Relaxed surfaces of Ge4In4O13F (F-43m)

Miller indices refer to the conventional cell with roughly a = 9.8 Å. A slab's termination, or an adsorbate's site, needn't be the most stable one. Unless it was free, the lattice is the bulk crystal's, which may come from another functional.

A (111) slab (2 F, 8 Ge, 8 In and 26 O atoms), relaxed in r2SCAN+rVV10 with the first 18 atoms held:
44
Lattice="6.9325 0 0 -3.4662 6.0037 0 0 0 24.2556" pbc="T T F"
In 1.775 1.025 10.435
In 5.158 1.025 10.435
In 3.466 3.954 10.435
Ge 0 4.002 10.459
F 0 0 11.16
O -1.408 3.19 11.425
O 1.408 3.19 11.425
O 0 5.628 11.425
O 2.046 1.181 12.83
O 4.887 1.181 12.83
O 3.466 3.641 12.83
In 0 0 13.333
Ge -1.728 3.005 13.28
Ge 1.728 3.005 13.28
Ge 0 5.997 13.28
O 0 2.377 13.725
O -1.408 4.815 13.725
O 1.408 4.815 13.725
O -1.371 3.211 7.158
O 1.371 3.211 7.158
O 0 5.585 7.158
In 3.466 2.001 7.254
O 1.362 0.787 7.674
O 5.57 0.787 7.674
Ge 0 2.063 7.654
O 3.466 4.431 7.674
Ge -1.679 4.972 7.654
Ge 1.679 4.972 7.654
O 0 2.286 9.489
O -1.487 4.861 9.489
O 1.487 4.861 9.489
O 3.466 2.001 9.563
O 3.466 0.349 15.119
O 2.036 2.827 15.119
O 4.897 2.827 15.119
O 0 0 15.323
In 0 1.94 16.13
In -1.786 5.034 16.13
In 1.786 5.034 16.13
Ge 3.466 2.001 16.206
F 0 4.002 16.888
O 1.905 1.1 16.999
O 5.028 1.1 16.999
O 3.466 3.804 16.999

A (111) slab (2 F, 8 Ge, 8 In and 26 O atoms), relaxed in r2SCAN+rVV10 with the first 18 atoms held:
44
Lattice="6.9325 0 0 -3.4662 6.0037 0 0 0 24.2355" pbc="T T F"
O 2.046 1.181 10.511
O 4.887 1.181 10.511
O 3.466 3.641 10.511
In 0 0 11.014
Ge -1.728 3.005 10.961
Ge 1.728 3.005 10.961
Ge 0 5.997 10.961
O 0 2.377 11.405
O -1.408 4.815 11.405
O 1.408 4.815 11.405
O 3.466 0.361 12.83
O 2.046 2.821 12.83
O 4.887 2.821 12.83
O 0 0 13.086
In 0 1.953 13.776
Ge 3.466 2.001 13.8
In -1.775 5.027 13.776
In 1.775 5.027 13.776
O 0 2.135 7.297
O -1.618 4.936 7.297
O 1.618 4.936 7.297
O 3.466 2.001 7.362
In 1.767 1.02 7.988
In 5.165 1.02 7.988
In 3.466 3.963 7.988
Ge 0 4.002 8.158
F 0 0 8.973
O -1.397 3.196 9.155
O 1.397 3.196 9.155
O 0 5.616 9.155
F 0 4.002 14.531
O 2.019 1.166 14.71
O 4.913 1.166 14.71
O 3.466 3.672 14.71
O 0 1.567 16.332
O -2.109 5.22 16.332
O 2.109 5.22 16.332
Ge 1.801 1.04 16.514
Ge 5.131 1.04 16.514
Ge 3.466 3.924 16.514
O 3.466 0.428 17.031
O 2.104 2.788 17.031
O 4.829 2.788 17.031
In 0 4.002 17.756

A (331) slab (5 F, 20 Ge, 20 In and 65 O atoms), relaxed in r2SCAN+rVV10 with the first 44 atoms held:
110
Lattice="6.9325 0 0 3.4662 15.109 0 0 0 25.4416" pbc="T T F"
O 6.932 6.726 10.747
Ge 1.739 5.968 10.926
Ge 5.194 5.968 10.926
In 3.466 13.48 10.893
Ge 6.932 13.516 10.933
O 3.466 5.219 11.102
O 5.524 12.4 11.524
O 8.34 12.4 11.524
O 6.932 2.816 11.668
O 3.466 2.386 11.77
In 1.775 1.221 12.044
In 5.158 1.221 12.044
O 2.058 7.48 12.016
O 4.874 7.48 12.016
Ge 3.466 8.742 12.047
In 6.932 8.728 12.098
O 4.887 10.012 12.074
O 8.978 10.012 12.074
F 0 0 12.332
O 6.932 14.661 12.438
O 1.42 5.097 12.59
O 5.512 5.097 12.59
O 3.466 12.293 12.996
In 3.466 3.938 13.142
Ge 6.932 3.974 13.182
Ge 5.205 11.534 13.175
Ge 8.66 11.534 13.175
O 6.932 10.785 13.351
O 1.408 2.858 13.773
O 5.524 2.858 13.773
O 3.466 8.383 13.918
O 6.932 7.952 14.019
O 2.046 0.469 14.324
O 4.887 0.469 14.324
In 1.692 6.788 14.293
In 5.241 6.788 14.293
O 5.524 13.046 14.265
O 8.34 13.046 14.265
In 3.466 14.295 14.347
Ge 6.932 14.309 14.296
F 3.466 5.566 14.581
O 6.932 5.119 14.687
O 4.887 10.664 14.839
O 8.978 10.664 14.839
O 6.932 6.466 7.148
O 3.466 6.526 7.235
O 5.459 11.816 7.393
O 8.406 11.816 7.393
In 3.466 13.023 7.398
O 5.574 14.293 7.506
O 8.291 14.293 7.506
Ge 6.932 12.922 7.645
F 3.466 3.926 7.778
In 1.677 5.365 7.764
In 5.255 5.365 7.764
O 6.932 3.846 7.856
O 5.02 8.994 8.06
O 8.845 8.994 8.06
In 6.932 8.053 8.428
Ge 3.466 7.931 8.619
O 3.466 1.205 8.706
O 3.466 14.954 8.657
Ge 1.794 0.409 8.782
Ge 5.139 0.409 8.782
O 2.07 6.838 9.34
O 4.863 6.838 9.34
In 5.1 10.726 9.304
In 8.765 10.726 9.304
O 3.466 12.059 9.387
O 6.932 12.509 9.412
O 1.373 1.987 9.608
O 5.56 1.987 9.608
Ge 6.932 3.258 9.641
In 3.466 3.185 9.768
O 1.463 4.423 9.882
O 5.47 4.423 9.882
O 3.466 9.145 10.115
F 6.932 9.684 10.091
O 5.421 14.694 10.419
O 8.444 14.694 10.419
O 3.466 2.687 15.234
In 6.932 9.685 15.282
Ge 1.747 1.995 15.492
Ge 5.185 1.995 15.492
Ge 3.466 9.679 15.533
O 6.932 1.229 15.58
O 5.006 8.568 16.101
O 8.858 8.568 16.101
O 6.932 13.796 16.079
O 3.466 13.591 16.235
Ge 6.932 4.679 16.388
O 1.333 3.484 16.54
O 5.599 3.484 16.54
O 5.556 6.051 16.54
O 8.309 6.051 16.54
In 5.13 12.372 16.622
In 8.735 12.372 16.622
F 6.932 11.085 16.897
O 3.466 10.922 16.96
O 2.107 1.013 17.094
O 4.825 1.013 17.094
Ge 6.932 14.843 17.535
In 6.932 0.111 17.596
Ge 5.217 7.489 17.57
Ge 8.648 7.489 17.57
In 3.466 3.865 17.682
O 3.466 7.415 18.176
O 6.932 7.92 18.151
O 5.453 13.85 18.181
O 8.412 13.85 18.181

A (210) slab (5 F, 20 Ge, 20 In and 65 O atoms), relaxed in r2SCAN+rVV10 with the first 41 atoms held:
110
Lattice="9.804 0 0 -4.902 10.9612 0 0 0 26.3185" pbc="T T F"
O 2.451 3.684 11.165
O 0 3.083 11.378
Ge 8.582 1.646 11.52
Ge 1.222 7.13 11.513
In 6.098 7.164 11.502
In 3.706 1.657 11.554
O 7.353 0.198 11.667
O 0 10.55 11.857
F -2.451 5.481 12.063
O 0.442 5.481 12.063
O 4.46 5.481 12.063
O 0 0.411 12.269
O -2.451 10.763 12.459
Ge 1.222 3.831 12.613
In 6.098 3.797 12.624
Ge -1.222 9.315 12.606
In 3.706 9.304 12.572
O 0 7.878 12.748
O 2.451 7.277 12.961
O 1.991 2.192 13.159
O 4.902 2.192 13.159
O 7.813 2.192 13.159
O -2.451 8.069 13.357
O 4.902 7.467 13.57
Ge 1.222 0.553 13.706
In 6.098 0.587 13.694
In -1.196 6.042 13.747
Ge 3.68 6.03 13.713
O 2.451 4.582 13.86
O 0 3.973 14.05
O -0.442 9.865 14.255
F 2.451 9.865 14.255
O 5.344 9.865 14.255
O 4.902 4.796 14.461
O 7.353 4.187 14.651
Ge -1.222 2.739 14.798
In 3.706 2.727 14.764
In 1.196 8.181 14.817
Ge 6.124 8.216 14.805
O 0 1.302 14.94
O 2.451 0.7 15.154
In -1.403 3.397 7.195
O 0.043 1.795 7.618
O 7.338 1.794 8.209
O 4.75 9.967 8.241
O 6.41 4.061 8.303
In 1.674 6.036 8.261
Ge 6.14 5.968 8.301
Ge 8.683 0.547 8.46
O -2.515 8.736 8.52
O -0.042 4.466 8.617
O 2.781 4.222 8.756
O 2.469 10.334 9.057
In 3.384 8.349 9.198
In 1.193 2.803 9.279
O -0.021 9.678 9.254
Ge 6.197 2.678 9.444
O 4.638 6.217 9.409
Ge -1.132 8.388 9.506
O -2.611 6.226 9.835
In -3.604 10.07 9.786
F 2.395 1.022 9.85
O -0.354 1.065 9.981
O 5.346 1.205 10.017
O -0.06 7.02 9.997
Ge 3.629 4.891 10.347
In -0.982 4.975 10.395
O 2.371 6.284 10.385
Ge 1.172 10.439 10.366
O 4.946 3.563 10.566
O 7.418 3.007 10.768
O 4.851 8.74 10.857
O -2.043 8.72 11.03
O 1.962 8.764 10.968
O -2.892 6.587 15.336
O 2.835 6.682 15.349
O -0.095 6.678 15.402
O 7.303 1.283 15.485
O 4.776 1.002 15.667
Ge 6.128 4.994 15.901
In 3.912 10.309 15.921
O -2.414 8.996 16.047
Ge -1.305 10.512 16.01
O 4.925 8.401 16.261
F 2.505 3.234 16.412
O 5.457 3.348 16.35
O 2.185 9.245 16.461
O -0.732 2.851 16.568
Ge 6.025 1.756 16.673
In 1.129 1.683 16.81
In 1.776 5.822 16.962
In -1.367 7.157 17.034
O 5.207 5.745 17.213
O -0.251 9.749 17.21
O -2.015 5.123 17.392
O 2.571 0.319 17.581
O 9.589 0.173 17.681
Ge 4.52 7.275 17.688
O 0.537 7.417 17.915
Ge 1.229 9.044 17.949
Ge -0.89 3.902 18.01
O 0.757 4.442 18.09
In -3.372 9.617 18.117
O 2.96 6.902 18.237
O 6.119 1.346 18.287
F -1.993 8.139 18.74
In 7.943 0.732 18.938
O 5.176 8.314 18.925
O -1.189 2.68 19.233
O 2.113 9.845 19.212

A (211) slab (6 F, 24 Ge, 24 In and 78 O atoms), relaxed in r2SCAN+rVV10 with the first 46 atoms held:
132
Lattice="6.9325 0 0 0 16.981 0 0 0 26.3332" pbc="T T F"
O 0 10.171 11.158
O 0 14.406 11.172
F 3.466 1.415 11.534
Ge 3.466 7.776 11.534
O 3.466 14.151 11.534
In 3.466 16.223 11.534
Ge 0 16.276 11.54
In 0 7.8 11.582
O 0 1.15 11.909
O 0 5.405 11.895
O 2.058 6.81 12.347
O 4.874 6.81 12.347
O 2.046 11.065 12.354
O 4.887 11.065 12.354
Ge 1.739 4.955 12.531
Ge 5.194 4.955 12.531
In 1.775 13.46 12.51
In 5.158 13.46 12.51
O 1.42 3.086 12.715
O 5.512 3.086 12.715
O 1.408 15.831 12.722
O 5.524 15.831 12.722
O 3.466 4.511 13.159
O 3.466 8.746 13.174
Ge 0 2.116 13.535
O 0 8.491 13.535
In 0 10.562 13.535
Ge 3.466 10.615 13.541
F 0 12.736 13.535
In 3.466 2.14 13.583
O 3.466 12.47 13.91
O 3.466 16.726 13.896
O 1.408 1.15 14.348
O 5.524 1.15 14.348
O 1.42 5.405 14.355
O 5.512 5.405 14.355
In 1.692 7.8 14.512
In 5.241 7.8 14.512
Ge 1.728 16.276 14.532
Ge 5.205 16.276 14.532
O 2.058 10.171 14.723
O 4.874 10.171 14.723
O 2.046 14.406 14.716
O 4.887 14.406 14.716
O 0 3.086 15.175
O 0 15.831 15.161
O 0 6.672 7.3
In 0 1.641 7.354
Ge 3.467 1.993 7.463
O 3.466 8.211 7.508
Ge 0 10.705 7.511
F 3.467 12.255 7.601
O 4.866 0.759 7.749
O 2.066 0.761 7.753
In -0.001 4.534 7.816
O -0.001 12.415 7.979
O 0.001 16.505 8.036
In 3.466 10.206 8.056
O 2.081 5.084 8.261
O 4.851 5.084 8.258
In 1.802 7.196 8.338
In 5.13 7.195 8.336
O 1.42 10.107 8.69
O 5.513 10.106 8.69
Ge 1.692 16.225 8.715
Ge 5.242 16.226 8.715
O 1.524 14.434 8.835
O 5.411 14.435 8.836
O 3.467 15.919 9.205
O 3.466 2.685 9.295
O 6.931 2.656 9.334
In 3.467 13.39 9.419
Ge 3.466 4.793 9.521
Ge 0 13.38 9.466
F 6.932 7.189 9.659
O 3.467 6.7 9.859
O 3.467 11.037 10.027
O 1.412 12.455 10.378
O 5.521 12.455 10.378
O 1.456 16.861 10.396
O 5.479 16.864 10.394
In 1.61 2.371 10.607
In 5.324 2.372 10.615
Ge 1.711 10.573 10.56
Ge 5.222 10.573 10.56
O 2.151 4.426 10.771
O 4.781 4.427 10.769
O 2.051 8.746 10.781
O 4.882 8.745 10.784
In 3.465 4.821 15.477
Ge 6.891 4.92 15.505
Ge 3.449 13.417 15.458
O 3.384 2.759 15.631
F 3.5 7.043 15.575
In 6.862 13.355 15.588
O 6.904 11.083 15.844
O 6.783 6.828 15.88
O 2.018 12.438 16.098
O 4.835 12.416 16.148
In 1.51 1.958 16.448
O 4.828 16.459 16.386
O 2.057 16.776 16.368
O 1.332 8.725 16.486
O 1.444 4.836 16.58
Ge 1.723 10.647 16.571
Ge 5.151 10.647 16.679
O 5.495 4.579 16.789
O 5.595 8.875 16.86
O 3.416 9.956 17.047
O 3.417 14.253 17.089
Ge 6.894 7.818 17.482
O 6.854 13.983 17.486
In 6.724 16.106 17.529
F 6.725 1.283 17.615
Ge 3.442 16.086 17.691
In 3.087 7.981 17.866
In 4.359 2.415 17.954
O 3.241 5.823 18.131
O 2.283 3.033 18.181
In 1.769 13.331 18.225
Ge 1.849 4.747 18.296
O 1.463 11.301 18.286
In 5.037 13.315 18.312
O 5.516 6.925 18.415
O 5.346 11.323 18.379
O 3.543 0.69 18.453
Ge 5.64 5.167 18.52
O 1.837 15.433 18.613
O 1.201 7.639 18.721
O 4.937 15.352 18.768
O 0.37 4.926 19.163
O 4.837 3.855 19.306
